Relaxed structures from a DFT study of a Si dangling bond (backed by three Si) near the interface of Al2O3 on Si(001)

They can include metastable forms and reference structures, such as a clean host or a free molecule. Learned potentials proposed many of the starting structures, and made any amorphous part.

A reaction's end (Al54H6NO93Si104, net moment 1 μB), relaxed in r2SCAN:
258
Lattice="10.8885 0 0 0 10.8885 0 0.0498 0.3116 31.9149" pbc="T T T"
O 1.448 4.241 0.033
O 4.035 7.093 0.101
Si 8.368 2.578 0.544
Si 0.235 5.293 0.521
Si 5.107 5.921 0.527
Si 6.006 10.428 0.488
Si 7.737 8.761 0.629
Si 10.696 0.44 0.675
Si 2.563 3.187 0.684
Si 3.044 8.255 0.708
Si 6.865 1.336 1.834
Si 1.382 6.962 1.796
Si 6.806 6.973 1.832
Si 1.433 1.549 1.948
Si 9.564 4.164 1.869
Si 9.494 9.695 1.873
Si 4.104 4.339 1.972
Si 4.314 9.679 1.993
Si 5.514 2.839 3.142
Si 2.843 0.156 3.223
Si 8.206 5.59 3.154
Si 0.035 8.314 3.163
Si 8.206 0.135 3.338
Si 0.009 2.855 3.312
Si 2.707 5.66 3.299
Si 5.544 8.269 3.364
Si 6.856 4.217 4.533
Si 1.418 9.675 4.538
Si 4.156 1.539 4.589
Si 1.383 4.249 4.632
Si 9.559 6.958 4.552
Si 9.566 1.5 4.67
Si 4.106 6.958 4.661
Si 6.882 9.643 4.698
Si 5.492 5.562 5.937
Si 0.072 0.126 5.95
Si 5.491 0.16 5.978
Si 2.772 2.878 5.956
Si 8.195 2.891 5.965
Si 0.022 5.614 5.962
Si 2.749 8.338 5.967
Si 8.247 8.284 6.004
Si 1.411 1.501 7.316
Si 6.854 1.521 7.34
Si 4.136 4.229 7.314
Si 9.559 4.246 7.327
Si 6.846 6.923 7.323
Si 1.4 6.968 7.327
Si 4.113 9.684 7.33
Si 9.612 9.668 7.33
Si 2.752 0.141 8.691
Si 8.242 0.148 8.675
Si 0.034 2.863 8.672
Si 5.485 2.886 8.684
Si 2.78 5.595 8.667
Si 8.208 5.589 8.7
Si 0.059 8.323 8.701
Si 5.484 8.307 8.673
Si 4.12 1.511 10.01
Si 1.403 4.235 10.013
Si 9.566 6.978 10.037
Si 6.873 9.668 10.02
Si 9.573 1.508 10.077
Si 6.854 4.229 10.059
Si 4.137 6.941 10.056
Si 1.397 9.676 10.08
Si 5.52 0.18 11.334
Si 2.749 2.852 11.358
Si 8.182 2.859 11.437
Si 0.041 5.61 11.359
Si 5.539 5.611 11.432
Si 2.763 8.296 11.409
Si 8.213 8.317 11.423
Si 0.03 0.138 11.463
Si 4.162 4.172 12.676
Si 9.546 4.29 12.715
Si 4.202 9.682 12.65
Si 1.417 1.521 12.779
Si 6.809 1.489 12.813
Si 1.375 6.939 12.765
Si 6.913 6.96 12.847
Si 9.516 9.679 12.838
Si 2.819 5.521 13.979
Si 2.888 11.01 14.022
Si 10.869 2.93 14.052
Si 5.535 8.42 14.093
Si 8.113 0.138 14.239
Si 5.442 2.868 14.167
Si 8.274 5.571 14.238
Si 10.873 8.279 14.163
Si 4.149 6.967 15.228
Si 1.479 9.685 15.3
Si 1.437 4.231 15.355
Si 9.416 1.688 15.461
Si 6.798 4.22 15.548
Si 4.091 1.477 15.559
Si 9.59 6.949 15.701
Si 6.747 9.69 15.719
Si 0.41 0.691 16.3
Si 2.137 2.345 16.568
Si 2.686 8.139 16.586
Si 5.666 5.936 16.665
H 0.297 2.296 16.845
Si 0.522 5.821 16.776
Si 7.909 2.745 17.047
Si 7.963 8.117 17.038
Si 5.568 0.433 17.113
O 1.555 7.062 17.157
O 6.83 6.934 17.323
O 6.952 1.375 17.524
O 3.649 8.687 17.741
H 4.864 5.394 17.777
H 0.19 9.969 17.956
N 0.172 10.983 17.957
O 2.22 2.248 18.219
O 0.487 5.024 18.209
H 10.157 0.385 18.344
O 8.552 8.789 18.386
O 8.25 3.359 18.478
O 5.174 0.376 18.75
Al 1.571 0.682 19.266
Al 1.112 3.547 19.253
Al 7.025 0.883 19.424
O 1.91 9.785 19.446
Al 3.512 8.497 19.473
O 8.801 0.621 19.62
O 2.54 4.593 19.589
O 5.353 7.67 19.644
O 0.392 2.008 19.763
O 5.48 4.698 19.839
Al 1.188 5.978 19.765
O 7.908 5.649 19.854
Al 6.238 6.225 20.012
Al 8.666 9.607 19.97
O 10.713 7.159 20.115
O 2.273 7.368 20.082
Al 7.562 3.814 20.15
O 6.571 2.286 20.33
O 6.931 10.163 20.32
Al 4.413 0.275 20.445
O 2.843 1.059 20.511
Al 0.916 8.66 20.453
Al 3.948 4.412 20.572
O 0.307 4.624 20.574
Al 9.834 1.637 20.668
Al 9.129 6.615 20.711
O 10.281 9.656 20.731
O 4.27 9.475 20.761
Al 5.947 8.768 20.96
O 8.16 8.126 21.088
O 9.05 3.155 21.164
O 4.135 3.012 21.627
O 6.147 6.611 21.792
O 5.247 0.736 21.947
Al 2.773 1.92 22.05
O 3.441 5.474 22.004
O 10.573 0.925 22.087
Al 5.853 2.496 22.093
O 6.919 4.053 22.067
Al 10.458 4.428 22.147
O 9.098 5.678 22.237
O 1.385 9.172 22.168
O 1.511 3.129 22.409
Al 10.658 10.029 22.526
Al 4.679 6.464 22.737
O 6.239 9.137 22.734
O 7.384 1.671 22.925
Al 8.204 8.441 22.887
Al 6.689 10.933 22.92
Al 8.329 3.13 22.973
Al 2.192 4.654 22.98
O 0.739 5.621 23.045
Al 7.226 5.578 23.097
O 10.006 8.305 23.168
O 2.16 0.897 23.333
O 4.007 7.954 23.27
O 8.374 10.214 23.252
Al 2.454 8.746 23.447
Al 0.421 1.812 23.535
O 10.071 3.176 23.456
Al 10.916 6.995 23.949
O 5.3 2.733 23.977
O 5.496 5.577 23.993
O 7.672 7.147 23.965
O 7.953 4.352 24.313
Al 5.001 9.177 24.28
O 10.775 10.797 24.268
O 3.001 4.133 24.437
O 5.76 10.824 24.512
O 1.481 7.826 24.604
Al 4.764 4.211 24.713
O 3.227 9.766 24.72
Al 9.151 10.477 24.845
Al 2.149 0.434 25.085
Al 5.082 1.417 25.091
O 1.039 2.054 25.313
O 10.264 6.157 25.357
Al 8.878 5.064 25.591
O 3.45 1.569 25.693
Al 7.41 7.675 25.651
O 5.722 8.286 25.651
O 8.565 9.042 25.709
Al 2.325 3.154 25.854
O 8.573 0.608 26.189
Al 2.005 8.428 26.227
O 1.454 10.211 26.444
O 4.508 4.343 26.492
O 7.732 6.097 26.451
O 5.88 2.01 26.567
O 1.858 4.906 26.566
O 9.88 4.225 26.811
O 3.479 7.435 26.769
Al 0.287 5.741 26.917
Al 3.405 5.7 27.067
Al 7.364 1.368 27.174
O 0.803 7.514 27.202
Al 5.197 8.109 27.422
Al 8.237 9.75 27.37
O 2.747 2.886 27.732
Al 4.736 2.862 27.681
O 7.255 8.288 27.688
Al 0.417 10.86 27.74
Al 9.68 2.977 27.99
O 9.947 9.721 27.967
O 7.968 2.648 28.171
Al 7.62 6.587 28.177
O 7.06 10.887 28.216
O 10.624 1.519 28.331
O 5.662 6.539 28.266
O 4.687 9.425 28.381
O 9.437 6.889 28.543
Al 10.646 8.13 28.5
O 0.516 5.224 28.686
O 4.438 1.351 28.777
O 3.325 5.275 28.849
Al 2.709 1.539 28.949
Al 1.912 4.193 28.858
O 1.804 10.938 28.933
O 5.608 3.771 28.959
Al 5.461 10.752 29.117
O 7.963 5.22 29.296
Al 5.01 5.395 29.418
Al 7.291 3.631 29.528
Al 9.814 5.405 29.619
O 9.905 3.51 29.682
O 1.649 2.694 29.887
O 0.571 8.576 29.903
Al 10.856 2.074 30.175
Al 1.409 9.942 30.376
O 5.711 10.916 30.836
O 0.398 0.43 31.027
O 5.535 5.554 31.034
O 7.535 3.154 31.152
O 10.289 6.014 31.169
H 8.205 8.697 31.159
H 3.43 2.876 31.52
O 2.634 9.625 31.498
O 9.787 1.985 31.881

A reaction's end (Al54H6NO93Si104, net moment 1 μB), relaxed in HSE06:
258
Lattice="10.8885 0 0 0 10.8885 0 0.0498 0.3116 31.9149" pbc="T T T"
O 1.434 4.234 0.071
O 4.019 7.085 0.127
Si 0.228 5.293 0.541
Si 5.097 5.922 0.542
Si 5.997 10.428 0.506
Si 8.369 2.581 0.557
Si 10.691 0.452 0.692
Si 2.546 3.186 0.727
Si 3.028 8.244 0.733
Si 7.726 8.768 0.666
Si 6.861 1.337 1.847
Si 1.371 6.956 1.827
Si 9.552 4.17 1.887
Si 6.79 6.977 1.857
Si 9.487 9.706 1.897
Si 1.417 1.554 1.987
Si 4.101 4.341 1.994
Si 4.3 9.679 2.005
Si 2.835 0.156 3.246
Si 5.51 2.838 3.161
Si 8.192 5.595 3.175
Si 0.025 8.318 3.185
Si 10.882 2.865 3.338
Si 2.703 5.659 3.325
Si 8.199 0.142 3.358
Si 5.53 8.274 3.384
Si 4.15 1.54 4.608
Si 6.848 4.218 4.553
Si 9.548 6.962 4.572
Si 1.412 9.675 4.559
Si 9.554 1.508 4.694
Si 1.375 4.251 4.657
Si 4.097 6.963 4.684
Si 6.873 9.647 4.715
Si 0.066 0.132 5.965
Si 5.484 0.163 5.998
Si 2.763 2.876 5.975
Si 8.184 2.897 5.99
Si 0.013 5.62 5.982
Si 5.484 5.563 5.954
Si 2.74 8.342 5.99
Si 8.238 8.288 6.022
Si 1.404 1.5 7.339
Si 4.126 4.23 7.329
Si 9.552 4.25 7.348
Si 6.838 6.923 7.34
Si 1.391 6.973 7.348
Si 9.606 9.677 7.341
Si 6.844 1.525 7.361
Si 4.106 9.688 7.351
Si 2.747 0.142 8.716
Si 8.238 0.153 8.689
Si 0.026 2.864 8.689
Si 5.471 2.888 8.701
Si 2.772 5.596 8.68
Si 8.2 5.593 8.72
Si 0.052 8.337 8.713
Si 5.477 8.306 8.688
Si 4.114 1.515 10.035
Si 1.399 4.233 10.023
Si 9.56 6.995 10.044
Si 6.872 9.667 10.025
Si 9.566 1.512 10.096
Si 6.84 4.229 10.073
Si 4.129 6.94 10.07
Si 1.392 9.677 10.105
Si 5.527 0.175 11.337
Si 0.039 5.622 11.345
Si 2.736 2.852 11.378
Si 8.165 2.859 11.447
Si 5.527 5.612 11.444
Si 2.755 8.285 11.427
Si 8.207 8.325 11.434
Si 0.031 0.15 11.479
Si 4.209 9.676 12.644
Si 4.148 4.177 12.694
Si 9.527 4.324 12.685
Si 1.403 1.533 12.813
Si 6.803 1.478 12.831
Si 1.371 6.912 12.78
Si 6.9 6.965 12.849
Si 9.517 9.688 12.845
Si 10.85 2.984 14.005
Si 2.805 5.503 14.017
Si 2.896 11.013 13.994
Si 10.873 8.266 14.139
Si 5.527 8.414 14.085
Si 5.424 2.85 14.164
Si 8.264 5.58 14.214
Si 8.134 0.156 14.256
Si 4.15 6.964 15.249
Si 1.504 9.659 15.247
Si 9.469 1.734 15.427
Si 1.425 4.172 15.382
Si 6.817 4.191 15.508
Si 4.073 1.461 15.563
Si 9.582 6.948 15.681
Si 6.755 9.675 15.705
Si 0.431 0.588 16.17
Si 2.106 2.231 16.556
Si 5.669 5.876 16.619
Si 2.677 8.145 16.577
Si 0.516 5.828 16.735
Si 7.938 2.738 17.011
Si 7.915 8.067 17.03
Si 5.598 0.428 17.066
O 1.551 7.057 17.14
H 9.926 9.807 17.177
O 6.818 6.868 17.316
O 6.978 1.371 17.5
N 10.464 10.578 17.56
H 4.874 5.314 17.729
O 3.545 8.751 17.794
H 9.807 0.249 18.116
O 2.205 2.361 18.23
O 0.442 5.082 18.205
H 0.285 10.177 18.238
O 8.454 8.736 18.413
O 8.273 3.331 18.459
O 5.221 0.367 18.726
Al 1.058 3.645 19.21
Al 1.698 0.929 19.328
O 1.416 10.108 19.291
Al 7.011 0.889 19.384
Al 3.745 8.262 19.429
O 8.774 0.59 19.602
O 0.331 2.042 19.627
O 2.502 4.679 19.598
O 5.432 7.617 19.594
Al 1.162 6.056 19.734
O 5.426 4.697 19.823
O 7.925 5.61 19.861
Al 6.263 6.156 20.013
O 2.236 7.509 19.984
Al 8.595 9.589 19.981
Al 7.628 3.77 20.125
O 10.694 7.211 20.109
O 6.583 2.284 20.318
Al 0.858 8.781 20.389
O 6.887 10.17 20.358
Al 4.5 11.084 20.421
O 2.954 1.044 20.534
Al 9.838 1.603 20.623
Al 3.912 4.428 20.572
O 0.28 4.672 20.564
Al 9.126 6.619 20.706
O 4.279 9.393 20.693
O 10.152 9.618 20.806
Al 6.006 8.685 21
O 9.067 3.124 21.143
O 8.079 8.097 21.099
O 4.16 3.047 21.637
O 6.102 6.636 21.77
O 5.228 0.735 21.948
O 10.642 0.926 22.018
O 3.415 5.5 21.999
Al 2.873 1.896 22.092
Al 5.871 2.501 22.07
O 6.943 4.056 22.051
Al 10.45 4.442 22.137
O 1.375 9.218 22.117
O 9.095 5.685 22.231
O 1.565 3.095 22.374
Al 10.629 10.039 22.521
Al 4.659 6.467 22.751
O 6.221 9.135 22.755
O 7.382 1.667 22.906
Al 8.216 8.436 22.906
Al 6.676 10.929 22.91
Al 8.343 3.118 22.956
Al 2.189 4.634 22.967
O 0.735 5.597 23.049
Al 7.234 5.566 23.1
O 10.005 8.296 23.183
O 8.367 10.214 23.235
O 2.197 0.871 23.335
O 3.987 7.967 23.259
O 10.092 3.161 23.412
Al 2.435 8.778 23.413
Al 0.455 1.801 23.494
Al 10.92 6.984 23.948
O 5.309 2.728 23.973
O 5.499 5.559 23.971
O 7.659 7.138 23.96
O 10.74 10.836 24.231
O 7.98 4.343 24.3
Al 4.991 9.176 24.286
O 3.007 4.134 24.425
O 5.748 10.826 24.506
O 1.476 7.843 24.57
Al 4.765 4.201 24.706
O 3.214 9.752 24.732
Al 9.133 10.491 24.834
Al 2.169 0.45 25.097
Al 5.101 1.423 25.1
O 1.07 2.059 25.279
O 10.273 6.145 25.354
Al 8.888 5.057 25.592
O 5.715 8.28 25.647
O 3.47 1.577 25.697
Al 7.405 7.675 25.654
O 8.55 9.049 25.678
Al 2.342 3.161 25.852
O 8.548 0.599 26.187
Al 2.015 8.44 26.196
O 7.736 6.09 26.439
O 1.45 10.227 26.437
O 4.504 4.342 26.48
O 5.892 2.019 26.574
O 1.864 4.903 26.559
O 9.884 4.216 26.81
O 3.48 7.433 26.76
Al 0.294 5.74 26.918
Al 3.405 5.7 27.065
Al 7.367 1.369 27.197
O 0.813 7.518 27.172
Al 8.234 9.758 27.346
Al 5.198 8.106 27.421
O 2.759 2.889 27.731
Al 4.742 2.867 27.688
O 7.271 8.28 27.656
Al 0.424 10.856 27.757
O 9.944 9.722 27.927
Al 9.689 2.981 28.005
O 7.979 2.647 28.186
Al 7.634 6.583 28.165
O 7.065 10.881 28.222
O 10.629 1.518 28.338
O 5.674 6.543 28.264
O 4.709 9.424 28.379
O 9.455 6.88 28.519
Al 10.648 8.136 28.464
O 0.531 5.225 28.677
O 4.445 1.355 28.782
O 3.336 5.275 28.839
Al 1.923 4.195 28.854
O 1.813 10.949 28.941
Al 2.717 1.547 28.954
O 5.621 3.783 28.957
Al 5.467 10.749 29.133
O 7.98 5.226 29.291
Al 5.018 5.404 29.421
Al 7.303 3.642 29.539
Al 9.833 5.412 29.622
O 9.923 3.517 29.685
O 1.661 2.703 29.882
O 0.56 8.619 29.855
Al 10.869 2.082 30.189
Al 1.406 9.954 30.387
O 5.711 10.91 30.849
O 0.409 0.447 31.045
O 5.523 5.569 31.04
O 7.548 3.17 31.16
O 10.31 6.015 31.168
H 8.2 8.7 31.2
O 2.606 9.597 31.515
H 3.396 2.863 31.559
O 9.791 1.995 31.889

A reaction's end (Al54H6NO93Si104, net moment 1 μB), relaxed in HSE06:
258
Lattice="10.8885 0 0 0 10.8885 0 0.0498 0.3116 31.9149" pbc="T T T"
O 1.435 4.232 0.076
O 4.034 7.096 0.122
Si 0.227 5.288 0.537
Si 5.107 5.926 0.53
Si 6.009 10.426 0.503
Si 8.374 2.581 0.55
Si 10.7 0.46 0.682
Si 2.555 3.186 0.711
Si 3.037 8.252 0.721
Si 7.742 8.77 0.66
Si 6.873 1.338 1.841
Si 1.381 6.958 1.809
Si 6.804 6.979 1.845
Si 9.559 4.167 1.886
Si 9.503 9.71 1.888
Si 1.431 1.556 1.977
Si 4.113 4.342 1.977
Si 4.311 9.68 2
Si 5.528 2.846 3.147
Si 2.852 0.163 3.237
Si 8.208 5.6 3.167
Si 0.045 8.323 3.171
Si 8.217 0.148 3.348
Si 0.011 2.867 3.331
Si 2.718 5.665 3.305
Si 5.548 8.278 3.373
Si 6.866 4.223 4.542
Si 1.431 9.679 4.548
Si 4.171 1.549 4.594
Si 1.396 4.259 4.64
Si 9.57 6.969 4.557
Si 9.574 1.509 4.686
Si 4.115 6.965 4.669
Si 6.893 9.653 4.701
Si 5.506 5.571 5.941
Si 0.086 0.132 5.955
Si 5.509 0.173 5.983
Si 2.79 2.89 5.956
Si 8.208 2.905 5.978
Si 0.039 5.63 5.966
Si 2.765 8.348 5.976
Si 8.264 8.298 6.005
Si 1.433 1.51 7.308
Si 6.871 1.532 7.349
Si 4.154 4.239 7.318
Si 9.581 4.26 7.33
Si 6.867 6.935 7.318
Si 1.418 6.981 7.335
Si 4.134 9.697 7.332
Si 9.628 9.677 7.336
Si 2.775 0.16 8.686
Si 8.263 0.161 8.682
Si 0.062 2.87 8.661
Si 5.505 2.901 8.689
Si 2.804 5.611 8.669
Si 8.233 5.611 8.696
Si 0.08 8.34 8.708
Si 5.514 8.321 8.667
Si 4.144 1.522 10.012
Si 1.433 4.235 10
Si 6.883 4.25 10.049
Si 4.169 6.961 10.048
Si 9.591 6.993 10.043
Si 6.896 9.678 10.024
Si 9.608 1.521 10.071
Si 1.423 9.702 10.077
Si 5.54 0.187 11.335
Si 0.068 5.6 11.337
Si 2.779 2.866 11.36
Si 8.219 2.88 11.412
Si 5.574 5.635 11.42
Si 2.799 8.325 11.39
Si 8.246 8.342 11.432
Si 0.066 0.162 11.47
Si 4.203 4.193 12.661
Si 9.582 4.287 12.71
Si 1.414 6.938 12.704
Si 4.211 9.71 12.668
Si 1.45 1.548 12.798
Si 6.854 1.508 12.777
Si 6.94 6.983 12.843
Si 9.557 9.706 12.85
Si 2.876 5.572 13.939
Si 2.916 0.175 14.056
Si 5.516 2.9 14.129
Si 0.037 2.965 14.069
Si 0.051 8.257 14.108
Si 5.567 8.448 14.089
Si 8.16 0.21 14.237
Si 8.32 5.588 14.213
Si 4.205 6.97 15.234
Si 1.497 4.295 15.315
Si 1.538 9.657 15.274
Si 4.198 1.516 15.541
Si 9.529 1.721 15.498
Si 6.875 4.223 15.529
Si 9.633 6.966 15.666
Si 6.809 9.713 15.695
H 9.637 9.757 16.189
Si 10.712 10.802 16.288
Si 2.315 2.459 16.459
Si 5.734 5.925 16.645
Si 2.721 8.117 16.577
Si 0.542 5.836 16.753
Si 8.006 8.13 17.02
Si 5.645 0.446 17.081
Si 7.972 2.749 17.052
O 1.58 7.057 17.152
O 6.87 6.952 17.288
O 7.022 1.377 17.514
H 4.956 5.367 17.765
O 3.631 8.701 17.753
N 0.061 10.889 18.033
O 1.972 2.255 18.051
O 0.461 5.032 18.181
H 0.096 9.915 18.319
H 10.083 0.371 18.442
O 8.545 8.766 18.405
O 8.286 3.359 18.488
O 5.214 0.402 18.71
Al 1.517 0.682 19.199
Al 1.033 3.548 19.223
Al 7.027 0.887 19.422
Al 3.462 8.503 19.471
O 1.859 9.784 19.459
O 2.484 4.547 19.592
O 8.788 0.609 19.65
O 5.318 7.654 19.685
O 0.373 1.995 19.779
O 5.411 4.708 19.841
Al 1.15 5.967 19.753
O 7.872 5.63 19.863
Al 6.203 6.207 20.047
Al 8.641 9.579 19.985
O 10.684 7.148 20.117
O 2.239 7.358 20.077
Al 7.579 3.801 20.155
O 6.561 2.296 20.31
O 6.917 10.16 20.311
Al 4.411 0.31 20.385
O 2.84 1.107 20.398
O 0.242 4.621 20.545
Al 0.885 8.641 20.472
Al 3.897 4.403 20.577
Al 9.82 1.621 20.69
Al 9.102 6.596 20.712
O 4.241 9.516 20.709
O 10.252 9.635 20.752
Al 5.901 8.799 20.94
O 8.139 8.106 21.092
O 9.039 3.139 21.173
O 4.104 2.999 21.625
O 6.139 6.569 21.818
O 5.234 0.738 21.904
Al 2.728 1.907 21.99
O 3.412 5.461 22.012
O 10.549 0.904 22.099
Al 5.834 2.492 22.078
O 6.907 4.037 22.065
Al 10.437 4.413 22.14
O 9.078 5.663 22.238
O 1.358 9.143 22.178
O 1.482 3.126 22.388
Al 10.636 10.009 22.538
Al 4.663 6.442 22.741
O 6.202 9.132 22.711
O 7.362 1.659 22.91
Al 8.182 8.421 22.884
Al 6.664 10.924 22.897
Al 8.308 3.12 22.974
Al 2.169 4.635 22.985
O 0.718 5.605 23.033
Al 7.205 5.564 23.099
O 9.983 8.288 23.18
O 8.343 10.193 23.249
O 2.132 0.887 23.287
O 3.989 7.939 23.256
Al 2.434 8.716 23.446
Al 0.406 1.803 23.524
O 10.053 3.162 23.45
Al 10.898 6.976 23.946
O 5.287 2.724 23.97
O 5.471 5.56 24.003
O 7.645 7.137 23.966
O 7.94 4.342 24.312
Al 4.98 9.167 24.264
O 10.753 10.774 24.272
O 2.973 4.13 24.45
O 5.73 10.814 24.482
O 1.468 7.798 24.606
Al 4.742 4.192 24.71
O 3.203 9.755 24.691
Al 9.126 10.454 24.839
Al 2.127 0.413 25.049
Al 5.069 1.406 25.077
O 1.033 2.032 25.291
O 10.265 6.128 25.355
Al 8.868 5.052 25.588
O 5.7 8.287 25.645
O 3.432 1.543 25.651
Al 7.387 7.667 25.651
O 8.548 9.024 25.703
Al 2.33 3.111 25.845
O 8.535 0.577 26.184
Al 1.983 8.409 26.228
O 7.73 6.092 26.447
O 1.45 10.195 26.441
O 4.505 4.327 26.487
O 5.858 1.984 26.564
O 1.852 4.862 26.625
O 9.864 4.209 26.808
O 3.463 7.421 26.767
Al 0.271 5.725 26.922
Al 3.417 5.686 27.068
Al 7.344 1.348 27.179
O 0.783 7.497 27.201
Al 5.19 8.104 27.422
Al 8.224 9.742 27.357
O 2.77 2.848 27.705
Al 4.738 2.851 27.689
O 7.24 8.276 27.672
Al 0.416 10.846 27.742
O 9.936 9.715 27.946
Al 9.665 2.965 27.991
O 7.955 2.63 28.169
Al 7.614 6.578 28.17
O 7.053 10.87 28.224
O 10.619 1.511 28.323
O 5.652 6.526 28.255
O 4.691 9.41 28.394
Al 10.629 8.127 28.494
O 9.419 6.892 28.558
O 0.495 5.22 28.684
O 4.441 1.341 28.796
Al 1.902 4.19 28.771
O 3.328 5.253 28.837
Al 2.712 1.536 28.949
O 1.8 10.941 28.935
O 5.612 3.764 28.963
Al 5.459 10.737 29.135
O 7.96 5.21 29.285
Al 5.008 5.385 29.418
Al 7.297 3.621 29.532
Al 9.807 5.4 29.624
O 9.891 3.498 29.676
O 1.648 2.712 29.845
O 0.553 8.606 29.882
Al 10.868 2.08 30.163
Al 1.403 9.95 30.381
O 5.72 10.902 30.85
O 0.413 0.453 31.037
O 5.524 5.569 31.032
O 7.542 3.164 31.161
O 10.289 5.996 31.175
H 8.216 8.705 31.194
H 3.391 2.862 31.535
O 2.612 9.61 31.51
O 9.795 1.998 31.889
